Relaxed structures from a DFT study of interstitial H near the interface of amorphous Al2O3 on amorphous InGaZnO4

They can include metastable forms and reference structures, such as a clean host or a free molecule. Learned potentials proposed many of the starting structures, and made any amorphous part.

A periodic cell (Al104Ga40HIn40O316Zn40, charge -1), relaxed in HSE06:
541
Lattice="11 11 0 -11 11 0 0 0 25.6374" pbc="T T T"
O -3.428 9.464 0.206
O 7.599 9.476 0.214
O 0.259 9.917 0.225
Ga -2.702 3.768 0.289
Ga -2.703 14.773 0.315
O 0.301 20.929 0.255
In 2.578 3.972 0.448
In 2.575 14.948 0.485
O -5.307 7.174 0.612
O 5.699 7.212 0.635
Zn -4.073 11.245 0.612
Zn -7.452 11.544 0.643
Zn 6.943 11.241 0.661
Zn 3.549 11.554 0.666
O -2.028 5.354 1.037
In -7.445 7.494 1.027
In 3.573 7.524 1.048
In -1.601 9.076 1.046
In -0.048 6.14 1.142
O 1.386 7.719 1.101
Ga -5.317 16.32 1.053
O -2.012 16.334 1.101
Ga 5.681 16.306 1.066
O 1.39 18.738 1.127
In -1.56 20.096 1.057
O -5.148 14.226 1.158
O 5.833 14.231 1.161
In -0.035 17.16 1.168
O 3.832 5.411 1.251
O 3.83 16.385 1.28
O -7.552 9.686 1.35
O -1.944 2.72 1.615
Zn -0.031 2.905 1.613
O 3.334 9.818 1.575
O 3.052 13.21 1.635
O -7.898 13.262 1.561
O -1.922 13.679 1.601
Zn -0.015 13.901 1.624
O 0.357 0.986 1.713
O 0.388 11.966 1.725
Zn 1.456 9.645 1.816
Zn -9.428 9.767 1.876
O 0.913 4.49 2.157
O 0.922 15.481 2.19
O -5.174 11.288 2.265
O 5.816 11.302 2.316
O -1.352 7.535 2.511
O -2.191 10.564 2.482
O 8.8 10.591 2.459
Ga -5.229 13.099 2.547
O -1.331 18.547 2.518
Ga 5.81 13.126 2.564
O -4.647 16.554 2.839
O -4.627 5.571 2.851
Zn -2.576 5.785 2.896
Zn -2.555 16.829 2.959
O -6.707 7.678 3.067
O 4.249 7.687 3.06
Ga -0.627 11.29 3.083
Ga 10.378 11.282 3.094
In -6.657 9.846 3.269
Ga -8.199 12.978 3.347
O -8.243 11.167 3.439
Ga 2.841 13.025 3.436
Zn -2.136 2.85 3.54
O 0.407 9.715 3.484
In 4.24 9.866 3.466
Zn -2.171 13.859 3.504
O 0.418 20.742 3.509
O 1.052 6.693 3.695
O 1.077 17.729 3.708
O -3.865 13.052 3.797
O 7.152 13.07 3.821
Ga -0.259 7.96 3.943
O -6.438 13.588 3.892
O 4.592 13.678 3.873
Ga -0.225 19.014 3.943
Ga 1.337 4.835 3.961
Zn -6.028 15.633 3.951
Zn 4.981 15.694 3.981
Ga 1.363 15.892 3.973
In -3.604 10.919 4.141
In 7.34 10.905 4.088
O 2.889 11.347 4.126
O -1.728 4.579 4.231
O 1.595 2.962 4.281
Zn 2.858 7.093 4.267
In -4.993 7.337 4.305
In 5.973 7.301 4.255
O -4.962 9.4 4.335
O -1.691 15.531 4.263
Zn 2.869 18.177 4.284
O 5.998 9.362 4.371
O 1.646 14.017 4.368
O -0.917 1.453 4.478
O -0.897 12.452 4.481
O 3.207 5.152 4.571
O 3.208 16.211 4.585
O -3.124 6.918 5.042
Zn 1.597 10.169 5.036
O -3.147 17.864 4.955
O 2.955 8.815 5.125
O -8.024 8.898 5.137
Zn -9.275 10.374 5.078
O 8.648 10.043 5.464
O -2.253 10.072 5.519
Ga -5.254 13.425 5.497
Ga 5.697 13.415 5.497
O -4.809 15.228 5.473
O 6.154 15.22 5.528
H -8.638 11.874 5.56
Zn 0.23 2.855 5.729
O -0.371 8.109 5.737
Zn 0.118 13.976 5.665
O -0.467 19.035 5.72
O 0.869 4.904 5.867
In -2.749 5.008 5.947
O 6.534 11.867 5.919
O 0.848 15.913 5.891
In -2.763 15.991 5.946
O -4.38 11.906 5.961
O 5.033 6.83 6.113
O -5.95 6.862 6.137
In 2.783 15.051 6.382
In 2.814 4.128 6.457
In -1.229 11.547 6.49
In 9.682 11.509 6.454
In -2.414 19.205 6.508
In -2.338 8.226 6.585
O 4.13 13.335 6.585
Zn 0.277 6.529 6.703
O -10.46 10.606 6.715
O 0.818 10.737 6.729
O -6.752 13.478 6.653
Zn 0.235 17.534 6.725
In -7.149 8.324 6.929
In 3.866 8.299 6.932
O -1.262 2.581 7.033
Zn -8.1 12 7.047
O -1.269 13.606 7.039
Zn 2.737 11.951 7.114
O 1.487 13.544 7.191
O 1.534 2.66 7.277
O -6.693 10.374 7.325
O 4.139 10.393 7.294
Zn -5.368 5.403 7.372
O -1.599 6.304 7.373
Zn -5.353 16.419 7.382
O -1.671 17.295 7.367
O 1.728 7.693 7.613
O 1.682 18.686 7.628
In -4.591 10.82 7.69
In 6.361 10.82 7.657
O -3.566 4.429 7.772
O -3.897 8.821 7.849
O 7.025 8.804 7.784
O -3.599 15.407 7.773
Ga 0.82 9.308 7.923
Ga 0.752 20.293 7.933
O 3.99 15.503 8.012
O 4.006 4.583 8.114
O -2.538 11.427 8.168
O 8.406 11.413 8.154
In -2.907 13.556 8.521
In 8.1 13.552 8.504
Ga 4.418 13.722 8.557
Ga -6.549 13.751 8.601
O -0.859 9.062 8.666
O -4.897 12.881 8.71
O 6.084 12.895 8.654
In 0.235 3.056 8.843
In 0.239 14.034 8.814
O -0.898 20.058 8.76
Zn -2.461 5.515 9.01
O -6.816 8.315 9.029
O 4.198 8.324 9.025
Zn -2.501 16.524 9.015
O -7.647 12.17 9.054
O 3.338 12.169 9.113
Ga -7.096 10.22 9.183
Ga 3.885 10.22 9.188
O -5.075 6.109 9.275
O 5.958 6.127 9.28
O -9.016 9.793 9.311
O 1.976 9.773 9.353
O -1.578 3.806 9.645
Zn 2.244 7.6 9.583
In -4.714 8.138 9.649
In 6.304 8.155 9.646
O -0.025 12.112 9.569
O -1.573 14.803 9.637
Zn 2.244 18.607 9.579
O -0.055 1.158 9.651
O -5.299 10.362 9.846
O 5.699 10.379 9.783
In -1.612 10.924 10.001
In 9.384 10.9 9.972
O 1.656 14.908 10.025
O 1.663 3.933 10.055
Zn 1.678 11.522 10.144
Zn -9.316 11.551 10.082
O -2.674 7.051 10.238
Ga -1.02 7.905 10.158
Ga -1.027 18.904 10.232
Ga 4.674 5.309 10.305
O -2.683 18.053 10.263
O 0.484 6.936 10.415
O -6.489 14.442 10.41
O 4.508 14.438 10.373
Ga 4.693 16.296 10.353
O 0.489 17.941 10.451
Zn -4.836 12.218 10.588
Zn 6.153 12.233 10.551
O -2.889 12.489 10.616
O 8.099 12.484 10.59
O 3.215 6.438 10.765
O 3.213 17.425 10.766
Ga 2.854 3.049 11.222
Ga 2.861 14.032 11.188
O -1.255 9.37 11.325
O -1.281 20.383 11.375
In 1.179 5.338 11.628
In 1.201 16.339 11.627
In -1.796 2.823 11.732
O -8.813 12.421 11.701
O 2.183 12.425 11.725
In -1.799 13.854 11.737
O -7.618 9.343 11.861
O 3.385 9.363 11.862
O -5.561 5.92 12.023
O 5.433 5.93 12.004
Zn -3.457 6.252 11.973
Ga -6.78 7.507 11.99
Ga 4.229 7.514 11.984
O -5.108 8.466 11.975
O 5.896 8.486 11.966
Zn -3.483 17.262 11.98
O 5.264 12.212 12.238
O -0.057 3.686 12.273
O -5.74 12.206 12.259
O -0.058 14.713 12.269
O -2.882 4.499 12.405
Zn -5.998 10.315 12.395
Zn 4.999 10.328 12.414
O -2.886 15.514 12.414
O 2.838 15.259 12.526
O 2.823 4.276 12.558
O -0.867 1.089 12.828
O -0.858 12.103 12.811
Ga 0.959 1.269 13.056
Ga -1.206 8.926 13.12
Ga 0.963 12.277 13.081
O -2.697 7.741 13.226
Ga -1.214 19.94 13.161
Ga -8.713 9.104 13.346
Ga 2.293 9.112 13.349
O -2.703 18.741 13.254
Zn 4.371 4.903 13.423
O 0.55 8.279 13.445
Zn 4.358 15.896 13.436
O 3.277 7.358 13.524
O 3.266 18.342 13.529
O 0.543 19.279 13.465
O 0.566 5.616 13.661
Ga -5.059 13.033 13.709
Ga 5.937 13.032 13.699
O 0.612 16.613 13.684
Ga -4.31 8.426 13.769
Ga 6.686 8.434 13.776
O -3.209 13.182 13.807
O 7.783 13.173 13.801
O -9.445 10.753 13.919
O 1.548 10.755 13.934
O -5.124 14.837 14.034
O 5.874 14.835 14.033
Al 0.057 15.001 14.049
Al -3.238 4.042 14.067
Al 0.063 3.987 14.055
O -4.741 10.176 14.081
O 6.245 10.182 14.086
Al -3.241 15.052 14.076
O 1.025 2.532 14.347
O 1.021 13.554 14.354
O -1.508 9.932 14.606
Al 0.651 6.98 14.67
O 9.492 9.932 14.656
Al 0.656 17.985 14.689
In -1.687 12.062 14.799
In 9.31 12.063 14.807
O -1.549 3.801 14.855
O -1.545 14.827 14.857
O -3.519 5.565 15.048
O -7.878 9.226 15.12
O 3.113 9.226 15.127
O -3.526 16.569 15.058
O -5.249 7.593 15.227
O 5.746 7.601 15.233
Al -7.344 7.502 15.338
Al 3.655 7.503 15.336
O 4.136 5.695 15.358
O -5.672 12.442 15.391
O 5.311 12.445 15.381
O 4.135 16.692 15.361
O -0.791 7.237 15.629
Al -9.039 10.439 15.657
Al 1.954 10.438 15.675
Al -4.801 10.923 15.677
Al 6.185 10.93 15.681
O -0.786 18.235 15.652
Al -5.161 5.672 15.824
O 1.985 6.769 15.754
Al -5.165 16.678 15.836
O 1.99 17.776 15.778
O 3.089 3.402 15.857
O 3.081 14.405 15.861
Al 1.423 2.526 16.094
O 0.683 4.266 16.12
Al 2.468 5.047 16.099
Al -2.356 6.489 16.063
Al -1.166 8.973 16.068
Al 1.411 13.531 16.105
Al 2.466 16.05 16.11
Al -2.356 17.49 16.067
Al -1.157 19.969 16.121
O -3.164 11.31 16.231
O 7.818 11.323 16.232
O 0.68 15.27 16.165
O -8.745 11.998 16.323
O 2.244 12.002 16.328
O -2.807 8.242 16.372
O 8.19 8.237 16.387
O 0.468 9.667 16.388
Al -6.391 13.754 16.427
Al 4.603 13.756 16.425
O 0.494 20.658 16.383
O -0.456 1.873 16.478
O -0.465 12.877 16.464
Al -1.161 3.577 16.669
Al -1.162 14.58 16.675
O -5.456 9.744 16.797
O 5.534 9.748 16.804
O -5.244 15.093 16.79
O 5.757 15.091 16.785
Al -4.487 8.205 16.932
Al 6.509 8.209 16.937
O -2.059 5.143 17.203
O -2.915 13.807 17.249
O -2.067 16.143 17.21
O -7.024 7.666 17.302
O 3.966 7.666 17.301
O 8.088 13.81 17.251
O -4.334 6.378 17.363
O -4.348 17.382 17.374
Al -3.706 4.323 17.622
Al -3.708 15.319 17.629
O -8.255 10.166 17.711
O 2.728 10.164 17.704
Al -6.795 9.312 17.849
Al 4.191 9.312 17.85
Al -3.095 12.153 17.78
Al 7.898 12.158 17.782
O 2.531 5.217 17.869
O -6.696 12.93 17.941
O 4.297 12.929 17.939
O 2.54 16.216 17.88
O 1.549 2.58 18.07
Al 0.985 9.585 18.097
O 1.54 13.576 18.082
Al 1.007 20.585 18.089
Al -8.356 12.055 18.154
Al 2.635 12.055 18.158
Al 2.736 6.881 18.337
Al 2.741 17.884 18.337
O -0.671 3.517 18.501
O -0.68 14.514 18.512
O -0.815 20.094 18.533
Al -0.108 1.791 18.628
Al 1.152 4.309 18.627
O 1.376 7.95 18.571
O -0.807 9.096 18.573
O -4.507 11.532 18.65
Al 1.146 15.314 18.617
O 1.38 18.951 18.577
O -4.268 8.485 18.713
O 6.728 8.49 18.718
O 6.487 11.537 18.653
O 9.328 11.813 18.75
Al -0.109 12.796 18.659
O -10.13 11.206 18.83
O 0.869 11.208 18.844
O -1.67 11.816 18.759
O 0.12 5.753 18.893
O 0.114 16.756 18.886
Al -3.793 6.777 19.146
Al -3.796 17.782 19.148
Al -1.538 5.051 19.208
Al -1.541 16.054 19.213
O -3.532 4.742 19.332
O -2.056 6.834 19.328
Al -0.305 7.439 19.279
O -3.531 15.744 19.338
O -2.058 17.839 19.332
Al -0.305 18.441 19.274
Al -5.876 12.505 19.479
Al 5.118 12.507 19.477
O -6.445 9.35 19.631
O 4.549 9.352 19.632
Al 9.485 10.302 19.643
Al -1.514 10.307 19.659
Al -4.617 9.963 19.791
Al 6.379 9.967 19.791
O 3.468 6.748 19.946
O -7.658 11.884 19.893
O 3.34 11.883 19.895
O 3.473 17.745 19.945
O 1.875 4.254 20.338
O -5.046 6.385 20.349
O 1.863 15.257 20.339
O 0.45 1.923 20.437
O 5.955 6.39 20.355
O -3.003 10.17 20.501
O 7.997 10.168 20.495
O 0.448 12.919 20.46
O -5.006 13.802 20.453
O 5.987 13.803 20.452
Al -6.147 7.765 20.735
Al 4.852 7.768 20.737
Al -10.031 11.209 20.713
Al 0.972 11.205 20.728
O -8.946 9.763 20.845
Al -4.842 15.625 20.788
Al 6.152 15.623 20.784
O -1.231 4.713 20.939
O 2.059 9.761 20.852
Al -7.253 10.459 20.944
O -5.426 11.352 20.88
O 5.571 11.354 20.882
O -1.227 15.719 20.944
Al 2.952 5.48 21.048
O 0.105 7.479 21.005
Al 3.752 10.463 20.951
Al 2.948 16.48 21.045
O 0.101 18.487 21.002
O -0.561 10.382 21.092
O -0.559 21.376 21.075
O -4.791 8.782 21.444
O 6.203 8.79 21.449
Al 1.299 3.007 21.464
Al 1.295 14.017 21.473
O 4.379 4.576 21.621
O 4.369 15.566 21.623
Al 0.06 5.782 21.804
Al 1.66 8.176 21.77
Al -4.394 12.662 21.814
Al 6.598 12.665 21.812
Al 0.059 16.793 21.806
Al 1.655 19.184 21.776
O -7.382 8.271 21.986
O 3.62 8.265 21.998
O 1.831 6.291 22.143
Al -3.408 9.62 22.128
Al 7.593 9.625 22.125
O 1.828 17.295 22.138
O 8.261 13.345 22.238
O -2.731 13.353 22.247
O -3.814 4.853 22.295
O -3.811 15.864 22.304
Al -2.132 4.198 22.38
Al -2.125 15.214 22.392
O -10.009 11.485 22.52
O 0.998 11.467 22.539
O -8.308 13.466 22.487
O 2.684 13.461 22.496
O 0.442 3.987 22.623
O 0.441 14.993 22.638
O -7.146 10.942 22.745
O 3.864 10.943 22.756
Al -0.397 10.247 22.875
Al -6.849 14.369 22.894
Al 4.14 14.367 22.906
Al -0.395 21.251 22.865
O -1.943 9.081 22.985
O 9.057 9.085 22.977
O -4.016 11.102 22.994
O 6.994 11.113 22.995
O -1.21 5.945 23.081
O -5.384 13.404 23.11
O 5.604 13.394 23.118
O -1.21 16.954 23.084
O 0.76 8.86 23.268
Al -8.54 11.867 23.292
Al 2.465 11.861 23.305
O 0.759 19.877 23.275
O -5.964 6.449 23.555
O 5.038 6.468 23.584
Al -6.861 7.906 23.611
Al 4.157 7.934 23.624
Al -4.422 5.761 23.699
Al -5.658 10.831 23.71
Al 5.354 10.851 23.724
Al -4.417 16.776 23.706
Al -1.72 7.466 23.753
Al -1.711 18.479 23.759
Al -2.287 12.749 23.866
Al 8.699 12.728 23.857
O -1.696 3.551 24.179
O -3.42 7.166 24.172
O -5.645 9.125 24.222
O 5.375 9.145 24.236
O -1.01 11.542 24.176
O 9.988 11.532 24.17
O -1.688 14.56 24.199
O -3.411 18.177 24.182
Al 0.089 3.942 24.312
Al 0.097 14.942 24.329
O 2.833 8.068 24.749
O -6.924 14.503 24.651
O 4.055 14.475 24.671
O 2.799 18.98 24.708
O -8.869 11.563 24.948
Al 1.039 8.402 25.001
O 2.139 11.543 24.962
Al -5.288 13.652 25.004
Al 5.714 13.653 25.013
Al 1.049 19.416 25.026
O -4.315 4.607 25.084
O -4.299 15.634 25.1
O 0.994 5.146 25.193
O -0.736 7.673 25.216
Al -4.452 8.218 25.174
Al 6.571 8.237 25.187
O -5.805 11.823 25.184
O 5.197 11.82 25.215
O -3.496 12.968 25.162
O 7.503 12.962 25.166
O 0.995 16.133 25.23
O -0.728 18.684 25.222
O 0.549 2.582 25.318
O 0.565 13.574 25.331
Al 0.427 0.754 25.493
Al 0.432 11.749 25.495
